Relaxed surfaces of TiMgB4 (Pmmm)

Miller indices refer to the conventional cell with roughly a = 3.0 Å, b = 5.3 Å, c = 3.4 Å. A slab's termination, or an adsorbate's site, needn't be the most stable one. Unless it was free, the lattice is the bulk crystal's, which may come from another functional.

A (011) slab (40 B, 10 Mg and 10 Ti atoms), relaxed in r2SCAN:
60
Lattice="6.1069 0 0 3.0535 6.2461 0 0 0 28.7779" pbc="T T F"
Mg 4.58 3.92 7.387
B 1.527 1.561 8.039
B 4.58 1.586 8.037
B 3.046 2.301 8.259
B 6.114 2.301 8.259
Ti 3.052 0.062 8.82
Ti 6.108 0.062 8.82
B 3.027 3.936 9.134
B 6.133 3.936 9.134
B 7.634 4.658 9.61
B 4.58 4.625 9.675
Mg 1.527 2.289 10.2
Mg 4.58 2.275 10.219
B 4.58 6.097 10.62
B 7.634 6.08 10.643
B 3.056 0.577 11.107
B 6.104 0.577 11.107
Ti 3.054 4.475 11.549
Ti 6.106 4.475 11.549
B 3.052 2.112 12.067
B 6.109 2.112 12.067
B 1.527 2.856 12.521
B 4.58 2.856 12.527
Mg 1.527 0.461 12.985
Mg 4.58 0.46 12.987
B 4.58 4.326 13.438
B 7.634 4.324 13.439
B 3.053 5.057 13.908
B 6.107 5.057 13.908
Ti 3.055 2.702 14.389
Ti 6.106 2.702 14.389
B 3.053 0.348 14.87
B 6.107 0.348 14.87
B 1.527 1.081 15.339
B 4.58 1.079 15.34
Mg 4.58 4.945 15.79
Mg 7.634 4.944 15.793
B 1.527 2.549 16.257
B 4.58 2.549 16.251
B 3.052 3.293 16.711
B 6.109 3.293 16.711
Ti 3.054 0.93 17.229
Ti 6.106 0.93 17.229
B 3.056 4.828 17.67
B 6.104 4.828 17.67
B 4.58 5.571 18.135
B 7.634 5.554 18.158
Mg 1.527 3.116 18.578
Mg 4.58 3.13 18.559
B 4.58 0.78 19.103
B 1.527 0.747 19.168
B 3.027 1.469 19.643
B 6.133 1.469 19.643
Ti 3.052 5.343 19.957
Ti 6.108 5.343 19.957
B 3.046 3.103 20.519
B 6.114 3.103 20.519
B 4.58 3.819 20.741
B 7.634 3.844 20.739
Mg 4.58 1.485 21.391

A (011) slab (20 B, 5 Mg and 5 Ti atoms), relaxed in r2SCAN with the first 12 atoms held:
30
Lattice="3.0535 0 0 0 6.2461 0 0 0 28.3154" pbc="T T F"
Ti 0 1.772 11.573
B 0 4.129 12.055
B 1.527 3.393 12.519
Mg 1.527 5.781 12.981
B 1.527 1.923 13.444
B 0 1.187 13.907
Ti 0 3.544 14.389
B 0 5.901 14.871
B 1.527 5.164 15.334
Mg 1.527 1.306 15.797
B 1.527 3.695 16.259
B 0 2.958 16.723
Mg 1.527 2.203 7.299
B 1.527 4.649 7.987
B 0 3.933 8.212
Ti 0 6.168 8.785
B 0 2.309 9.172
B 1.527 1.61 9.659
Mg 1.527 3.973 10.204
B 1.527 0.155 10.622
B 0 5.666 11.083
Ti 0 5.329 17.249
B 0 1.421 17.662
B 1.527 0.703 18.167
Mg 1.527 3.152 18.574
B 1.527 5.498 19.185
B 0 4.78 19.657
Ti 0 0.894 19.975
B 0 3.156 20.486
B 1.527 2.452 20.691

A (021) slab (20 B, 5 Mg and 5 Ti atoms), relaxed in r2SCAN:
30
Lattice="3.0535 0 0 0 8.4979 0 0 0 23.6877" pbc="T T F"
B 1.527 1.534 7.544
B 0 5.535 7.508
Mg 1.527 7.482 7.594
Ti 0 3.243 7.801
B 0 0.94 7.986
B 1.527 5.058 7.964
B 1.527 4.019 9.446
B 0 8.252 9.42
Ti 0 5.881 9.76
Mg 1.527 1.629 9.858
B 0 3.513 10.129
B 1.527 7.731 10.084
B 1.527 6.658 11.457
B 0 2.382 11.56
Ti 0 0 11.844
Mg 1.527 4.249 11.844
B 0 6.116 12.128
B 1.527 1.84 12.231
B 1.527 0.767 13.603
B 0 4.985 13.559
Mg 1.527 6.869 13.83
Ti 0 2.617 13.927
B 1.527 4.479 14.241
B 0 0.246 14.268
B 1.527 3.44 15.724
B 0 7.558 15.702
Ti 0 5.255 15.887
Mg 1.527 1.015 16.094
B 1.527 6.964 16.144
B 0 2.962 16.179

A (001) slab (40 B, 10 Mg and 10 Ti atoms), relaxed in r2SCAN:
60
Lattice="3.0535 0 0 0 10.5729 0 0 0 31.3334" pbc="T T F"
Mg 1.527 2.63 7.291
Ti 0 0.021 7.579
B 0 8.798 8.906
B 1.527 0.869 9.041
B 0 1.757 9.005
B 0 3.554 8.997
B 1.527 4.389 9.033
B 0 7.031 8.996
B 1.527 9.676 8.955
B 1.527 6.217 9.097
Ti 0 5.296 10.571
Mg 1.527 2.639 10.692
Mg 1.527 7.943 10.658
Ti 0 10.555 10.691
B 0 1.733 12.348
B 0 3.555 12.343
B 1.527 4.421 12.316
B 1.527 6.161 12.322
B 0 8.831 12.349
B 1.527 9.701 12.349
B 1.527 0.866 12.354
B 0 7.023 12.355
Mg 1.527 2.648 13.999
Ti 0 5.287 13.996
Mg 1.527 7.925 14.003
Ti 0 10.57 14.007
B 1.527 0.867 15.67
B 0 1.737 15.666
B 0 3.547 15.661
B 1.527 4.417 15.661
B 1.527 6.153 15.664
B 0 7.024 15.667
B 0 8.833 15.673
B 1.527 9.704 15.672
Ti 0 0 17.338
Mg 1.527 2.638 17.33
Ti 0 5.284 17.327
Mg 1.527 7.934 17.334
B 1.527 0.875 19.012
B 0 1.736 18.978
B 0 3.544 18.984
B 1.527 4.414 18.984
B 1.527 6.153 18.979
B 0 7.02 18.985
B 0 8.842 18.991
B 1.527 9.707 19.017
Ti 0 5.268 20.642
Mg 1.527 7.926 20.641
Mg 1.527 2.656 20.675
Ti 0 0.009 20.762
B 1.527 0.931 22.236
B 0 1.745 22.337
B 1.527 6.155 22.292
B 0 7.044 22.328
B 0 8.84 22.336
B 1.527 9.676 22.301
B 0 3.511 22.427
B 1.527 4.389 22.379
Ti 0 5.307 23.754
Mg 1.527 7.917 24.042

A (111) slab (20 B, 5 Mg and 5 Ti atoms), relaxed in r2SCAN:
30
Lattice="4.5156 0 0 2.0648 5.7452 0 0 0 23.6884" pbc="T T F"
B 4.318 0.091 7.504
B 5.399 2.923 7.528
Mg 3.081 3.783 7.535
Ti 2.049 0.872 7.773
B 5.343 4.582 7.941
B 4.348 1.688 7.966
B 3.257 2.073 9.399
B 4.272 4.955 9.41
Mg 5.518 2.886 9.83
Ti 6.563 5.742 9.817
B 2.24 0.8 10.097
B 3.274 3.711 10.105
B 1.212 1.166 11.477
B 2.264 4.061 11.515
Mg 3.483 1.992 11.844
Ti 4.516 4.864 11.844
B 1.239 2.818 12.212
B 2.252 5.667 12.173
B 3.692 0.272 13.584
B 4.726 3.184 13.591
Mg 1.448 1.097 13.858
Ti 2.468 3.986 13.871
B 3.709 1.911 14.289
B 4.759 4.774 14.278
B 2.619 2.296 15.723
B 3.688 5.147 15.747
Ti 4.917 3.111 15.915
Mg 3.886 0.2 16.153
B 1.568 1.061 16.16
B 2.648 3.892 16.185

A (012) slab (56 B, 14 Mg and 14 Ti atoms), relaxed in r2SCAN:
84
Lattice="3.0535 0 0 0 22.1678 0 0 0 25.8066" pbc="T T F"
Ti 0 0.089 7.549
B 1.527 15.756 7.847
B 0 3.919 7.899
B 1.527 4.66 7.874
B 0 15.005 7.868
Mg 1.527 19.633 7.955
Mg 1.527 8.527 8.082
B 0 2.184 8.335
B 0 13.238 8.37
B 1.527 1.353 8.65
B 1.527 12.495 8.718
Ti 0 17.019 8.947
Ti 0 5.957 8.979
B 1.527 10.727 9.223
B 1.527 21.847 9.2
B 0 9.913 9.414
B 0 20.986 9.411
Mg 1.527 3.472 9.802
Mg 1.527 14.566 9.775
B 0 8.176 9.941
B 0 19.261 9.905
B 1.527 7.354 10.242
B 1.527 18.448 10.196
Ti 0 12.046 10.402
Ti 0 1.008 10.523
B 1.527 5.708 10.808
B 1.527 16.796 10.777
B 0 4.887 11.087
B 0 15.97 11.066
Mg 1.527 9.541 11.311
Mg 1.527 20.642 11.296
B 0 3.149 11.634
B 0 14.233 11.622
B 1.527 13.397 11.845
B 1.527 2.322 11.891
Ti 0 7.051 12.116
Ti 0 18.131 12.073
B 1.527 0.666 12.392
B 1.527 11.741 12.35
B 0 10.924 12.636
B 0 22.009 12.639
Mg 1.527 4.521 12.919
Mg 1.527 15.6 12.887
B 0 9.196 13.17
B 0 20.279 13.167
B 1.527 19.455 13.415
B 1.527 8.38 13.457
Ti 0 1.989 13.734
Ti 0 13.069 13.691
B 1.527 17.799 13.915
B 1.527 6.724 13.962
B 0 5.888 14.185
B 0 16.972 14.172
Mg 1.527 10.58 14.496
Mg 1.527 21.647 14.51
B 0 4.151 14.74
B 0 15.234 14.72
B 1.527 3.324 15.03
B 1.527 14.412 14.998
Ti 0 19.112 15.283
Ti 0 8.074 15.405
B 1.527 1.672 15.611
B 1.527 12.766 15.565
B 0 0.86 15.901
B 0 11.945 15.866
Mg 1.527 5.554 16.032
Mg 1.527 16.649 16.004
B 0 10.207 16.393
B 0 21.302 16.396
B 1.527 9.393 16.584
B 1.527 20.441 16.606
Ti 0 14.164 16.828
Ti 0 3.101 16.86
B 1.527 7.626 17.088
B 1.527 18.767 17.157
B 0 6.883 17.436
B 0 17.936 17.471
Mg 1.527 11.593 17.725
Mg 1.527 0.487 17.852
B 0 5.116 17.938
B 1.527 15.46 17.932
B 0 16.201 17.908
B 1.527 4.365 17.96
Ti 0 20.031 18.257

A (031) slab (56 B, 14 Mg and 14 Ti atoms), relaxed in r2SCAN:
84
Lattice="3.0535 0 0 0 22.5874 0 0 0 25.6003" pbc="T T F"
Mg 1.527 1.15 7.359
B 0 10.409 7.579
B 0 21.832 7.556
B 1.527 10.162 8.012
B 1.527 21.449 8.105
Ti 0 8.235 8.236
B 1.527 6.559 8.306
B 1.527 17.917 8.297
Ti 0 19.634 8.26
Mg 1.527 4.112 8.807
Mg 1.527 15.447 8.8
B 0 17.412 8.836
B 0 6.063 8.856
B 0 2.221 8.993
B 0 13.511 9.045
Ti 0 11.34 9.649
B 1.527 13.153 9.582
B 1.527 1.842 9.696
B 1.527 9.401 9.655
B 1.527 20.682 9.737
Ti 0 22.569 9.753
B 0 9.016 10.431
B 0 5.166 10.463
B 0 16.507 10.457
B 0 20.31 10.503
Mg 1.527 7.106 10.555
Mg 1.527 18.421 10.564
Ti 0 2.906 11.235
B 1.527 4.785 11.222
B 1.527 12.363 11.214
Ti 0 14.239 11.206
B 1.527 16.116 11.203
B 1.527 1.049 11.275
B 0 0.654 12.028
Mg 1.527 10.065 11.995
B 0 11.972 11.955
B 0 8.182 12.064
B 0 19.462 12.108
Mg 1.527 21.345 12.067
B 1.527 15.298 12.737
B 1.527 3.987 12.767
Ti 0 5.879 12.8
B 1.527 7.772 12.833
Ti 0 17.173 12.8
B 1.527 19.048 12.863
B 0 3.577 13.536
Mg 1.527 13.001 13.533
B 0 14.884 13.493
Mg 1.527 1.693 13.605
B 0 11.104 13.572
B 0 22.374 13.645
B 1.527 10.709 14.326
B 1.527 6.974 14.379
Ti 0 8.853 14.366
B 1.527 18.231 14.398
Ti 0 20.107 14.394
B 1.527 21.983 14.386
Mg 1.527 4.653 15.045
Mg 1.527 15.925 15.037
B 0 6.592 15.137
B 0 14.036 15.098
B 0 17.839 15.143
B 0 2.742 15.169
Ti 0 11.777 15.847
B 1.527 2.358 15.945
B 1.527 9.917 15.904
B 1.527 13.664 15.864
Ti 0 0.419 15.952
B 1.527 21.193 16.018
B 0 9.538 16.607
B 0 20.835 16.555
B 0 5.695 16.744
Mg 1.527 7.647 16.793
B 0 16.934 16.764
Mg 1.527 18.899 16.8
B 1.527 5.2 17.294
Ti 0 14.712 17.341
B 1.527 16.43 17.303
Ti 0 3.524 17.364
B 1.527 12.898 17.496
B 1.527 1.597 17.588
B 0 1.35 18.021
B 0 12.514 18.044
Mg 1.527 10.609 18.241

A (101) slab (40 B, 10 Mg and 10 Ti atoms), relaxed in r2SCAN:
60
Lattice="4.5156 0 0 0 10.5729 0 0 0 25.9476" pbc="T T F"
Mg 1.044 7.93 7.266
B 3.329 7.14 7.525
B 3.329 8.719 7.525
B 2.261 6.105 8.388
B 2.261 9.754 8.388
B 2.162 0.794 8.58
B 2.162 4.492 8.58
Ti 4.498 5.332 8.561
Ti 4.498 10.528 8.561
Mg 3.432 2.643 9.367
B 1.172 1.75 9.496
B 1.172 3.536 9.496
B 1.212 7.036 9.576
B 1.212 8.823 9.576
Mg 3.453 7.93 9.691
B 0.159 0.872 10.7
B 0.159 4.415 10.7
B 0.189 6.155 10.723
B 0.189 9.704 10.723
Ti 2.431 5.307 10.76
Ti 2.431 10.552 10.76
B 3.659 1.749 11.816
Mg 1.401 2.643 11.796
B 3.659 3.537 11.816
B 3.686 7.028 11.875
Mg 1.42 7.93 11.872
B 3.686 8.831 11.875
Ti 0.386 0 12.974
B 2.638 0.869 12.968
B 2.638 4.417 12.968
Ti 0.386 5.286 12.974
B 2.65 6.156 12.98
B 2.65 9.704 12.98
B 1.602 1.741 14.073
Mg 3.868 2.643 14.076
B 1.602 3.545 14.073
B 1.629 7.036 14.132
B 1.629 8.824 14.132
Mg 3.887 7.93 14.152
Ti 2.856 0.021 15.187
B 0.583 0.869 15.225
B 0.583 4.418 15.225
Ti 2.856 5.265 15.187
B 0.613 6.158 15.247
B 0.613 9.701 15.247
Mg 1.834 2.643 16.257
B 4.076 1.75 16.371
B 4.076 3.537 16.371
B 4.116 7.037 16.451
B 4.116 8.823 16.451
Mg 1.856 7.93 16.581
Ti 0.79 0.045 17.387
Ti 0.79 5.241 17.387
B 3.125 6.081 17.368
B 3.125 9.778 17.368
B 3.027 0.819 17.56
B 3.027 4.468 17.56
B 1.959 1.854 18.423
B 1.959 3.433 18.423
Mg 4.244 2.643 18.681
